Relaxed point defects in LuHf2Ta4N8 (Cmcm)

Each is one defect in a periodic cell, named by the atoms that it adds and removes. Nearby atoms may have rearranged, and its site needn't be the most stable one. Unless it was free, the lattice is the bulk crystal's, which may come from another functional.

One interstitial He atom (HeHf12Lu6N48Ta24), relaxed in r2SCAN with the lattice free:
91
Lattice="4.6709 -5.1581 0.0142 9.3418 0 0 18.6836 -0.058 21.2515" pbc="T T T"
Hf 12.457 -3.735 0.537
Hf 6.237 -3.758 0.598
Hf 9.336 -3.758 0.598
N 4.665 -2.359 1.326
N 10.907 -2.359 1.326
N 7.786 -2.334 1.342
Ta 3.115 -0.91 1.946
Ta 6.195 -0.929 1.962
Ta 9.377 -0.929 1.962
N 12.457 -4.636 2.516
N 9.328 -4.724 2.734
N 15.587 -4.724 2.734
Ta 10.918 -3.5 3.539
Ta 13.997 -3.5 3.539
Ta 7.786 -3.442 3.563
N 6.157 -2.037 3.745
N 9.416 -2.037 3.745
N 12.457 -1.981 3.811
He 7.786 -0.66 4.076
N 10.896 -4.214 5.304
N 14.018 -4.214 5.304
N 17.128 -4.239 5.287
Lu 10.891 -0.848 5.262
Lu 14.023 -0.848 5.262
Lu 7.786 -0.659 5.953
N 12.457 -1.984 6.722
N 9.383 -1.983 6.751
N 15.531 -1.983 6.751
Ta 17.128 -3.473 7.255
Ta 10.843 -3.377 7.273
Ta 14.071 -3.377 7.273
N 15.568 -4.824 7.738
N 18.687 -4.824 7.738
N 12.457 -4.747 7.875
Ta 12.457 -0.865 8.501
Ta 9.39 -0.871 8.618
Ta 15.524 -0.871 8.618
N 17.128 -2.304 9.233
N 10.929 -2.306 9.259
N 13.985 -2.306 9.259
Hf 12.457 -3.81 9.908
Hf 15.574 -3.806 9.876
Hf 18.682 -3.806 9.876
N 12.457 -0.043 10.614
N 20.245 -5.184 10.664
N 23.353 -5.184 10.664
Hf 14.016 -1.416 11.386
Hf 17.128 -1.435 11.361
Hf 20.24 -1.416 11.386
N 15.576 -2.926 12.011
N 18.68 -2.926 12.011
N 21.799 -2.924 12.019
Ta 17.128 -4.368 12.724
Ta 20.229 -4.371 12.715
Ta 23.369 -4.371 12.715
N 14.009 -0.42 13.519
N 17.128 -0.435 13.487
N 20.247 -0.42 13.519
Ta 15.558 -1.812 13.993
Ta 18.697 -1.812 13.993
Ta 21.799 -1.806 14.001
N 20.242 -3.258 14.502
N 23.356 -3.258 14.502
N 17.128 -3.248 14.505
Lu 18.684 -4.42 15.886
Lu 21.799 -4.429 15.889
Lu 24.913 -4.42 15.886
N 15.566 -1.009 15.909
N 18.69 -1.009 15.909
N 21.799 -1.007 15.914
N 20.24 -3.256 17.332
N 23.358 -3.256 17.332
N 26.47 -3.253 17.352
Ta 18.687 -1.769 17.659
Ta 21.799 -1.796 17.66
Ta 24.91 -1.769 17.659
N 17.128 -0.46 18.371
N 20.251 -0.483 18.421
N 23.346 -0.483 18.421
Ta 23.349 -4.329 19.184
Ta 26.47 -4.299 19.185
Ta 29.591 -4.329 19.184
N 21.799 -2.818 19.741
N 24.912 -2.855 19.781
N 28.028 -2.855 19.781
Hf 20.229 -1.423 20.519
Hf 23.369 -1.423 20.519
Hf 26.47 -1.413 20.505
N 23.356 -5.213 21.247
N 29.584 -5.213 21.247
N 21.799 -0.059 21.178
